Relaxed structures: R-3m Sb2Te3(0001) on P42/nmc HfO2(101)

3 cells of Sb2Te3(0001) on 2 of HfO2(101), with [1-100] along [010]; the film is strained by −2.5% and −3.9% in the plane and +3.3% along its normal. The learned potential PET-MAD placed the film on the substrate, for up to three pairs of terminations. DFT then relaxed up to 6 Å on each side of the interface, with the rest of the substrate held and the rest of the film rigid, and the same atoms of each slab alone.

The strained slab of R-3m Sb2Te3(0001) alone (18 Sb and 27 Te atoms), relaxed in r2SCAN+rVV10:
45
Lattice="-7.1284 0 0 -3.5642 -6.265 0 0 0 43.2" pbc="T T F"
Te -8.58 -4.233 7.097
Te -5.017 -2.143 7.093
Te -1.452 -0.055 7.096
Sb -3.835 -4.231 8.845
Sb -7.4 -2.143 8.846
Sb -3.835 -0.057 8.846
Te -6.234 -4.231 10.884
Te -2.669 -2.143 10.885
Te -6.233 -0.053 10.884
Sb -8.626 -4.229 12.918
Sb -5.062 -2.141 12.918
Sb -1.498 -0.053 12.918
Te -3.883 -4.232 14.677
Te -7.447 -2.143 14.677
Te -3.883 -0.055 14.677
Te -6.226 -4.23 17.804
Te -2.662 -2.142 17.804
Te -6.226 -0.053 17.804
Sb -8.61 -4.23 19.559
Sb -5.045 -2.142 19.559
Sb -1.481 -0.053 19.559
Te -3.867 -4.231 21.601
Te -7.431 -2.143 21.601
Te -3.867 -0.054 21.601
Sb -6.25 -4.229 23.643
Sb -2.686 -2.141 23.643
Sb -6.25 -0.053 23.643
Te -8.636 -4.232 25.402
Te -5.071 -2.143 25.402
Te -1.507 -0.055 25.402
Te -3.85 -4.23 28.529
Te -7.414 -2.142 28.529
Te -3.85 -0.053 28.529
Sb -6.233 -4.23 30.284
Sb -2.669 -2.142 30.284
Sb -6.233 -0.053 30.284
Te -8.626 -4.23 32.318
Te -5.062 -2.142 32.318
Te -1.498 -0.053 32.318
Sb -3.887 -4.227 34.355
Sb -7.452 -2.138 34.355
Sb -3.887 -0.05 34.355
Te -6.277 -4.231 36.107
Te -2.713 -2.143 36.107
Te -6.277 -0.055 36.107
